Relaxed crystal structures

CaY3Au2 (Pmc21), relaxed in r2SCAN:
{"group": "Pmc2_1", "cell": {"a": 4.936, "b": 8.917, "c": 7.334}, "sites": [["Ca", "2a", 0, 0.077, 0], ["Y", "2a", 0, 0.3306, 0.3709], ["Y", "2b", 0.5, 0.1717, 0.6645], ["Y", "2b", 0.5, 0.4247, 0.0333], ["Au", "2a", 0, 0.3549, 0.7654], ["Au", "2b", 0.5, 0.1548, 0.2711]]}

KAu3Tl4 (P4/mmm), relaxed in r2SCAN:
{"group": "P4/mmm", "cell": {"a": 4.92, "c": 9.243}, "sites": [["K", "1a", 0, 0, 0], ["Au", "1b", 0, 0, 0.5], ["Au", "2h", 0.5, 0.5, 0.1467], ["Tl", "4i", 0, 0.5, 0.318]]}

KLaAu2Sb2 (P-3m1), relaxed in r2SCAN:
{"group": "P-3m1", "cell": {"a": 4.698, "c": 9.246}, "sites": [["K", "1a", 0, 0, 0], ["La", "1b", 0, 0, 0.5], ["Au", "2d", "1/3", "2/3", 0.2898], ["Sb", "2d", "1/3", "2/3", 0.7281]]}

LaAu3Sn2 (Immm), relaxed in r2SCAN:
{"group": "Immm", "cell": {"a": 4.848, "b": 7.784, "c": 14.956}, "sites": [["La", "4i", 0, 0, 0.1393], ["Au", "4g", 0, 0.3256, 0], ["Au", "8l", 0, 0.2278, 0.3137], ["Sn", "4h", 0, 0.3134, 0.5], ["Sn", "4j", 0.5, 0, 0.3245]]}

LaAu3Sn2 (P6/mmm), relaxed in r2SCAN:
{"group": "P6/mmm", "cell": {"a": 6.064, "c": 4.406}, "sites": [["La", "1a", 0, 0, 0], ["Sn", "2c", "1/3", "2/3", 0], ["Au", "3g", 0.5, 0, 0.5]]}
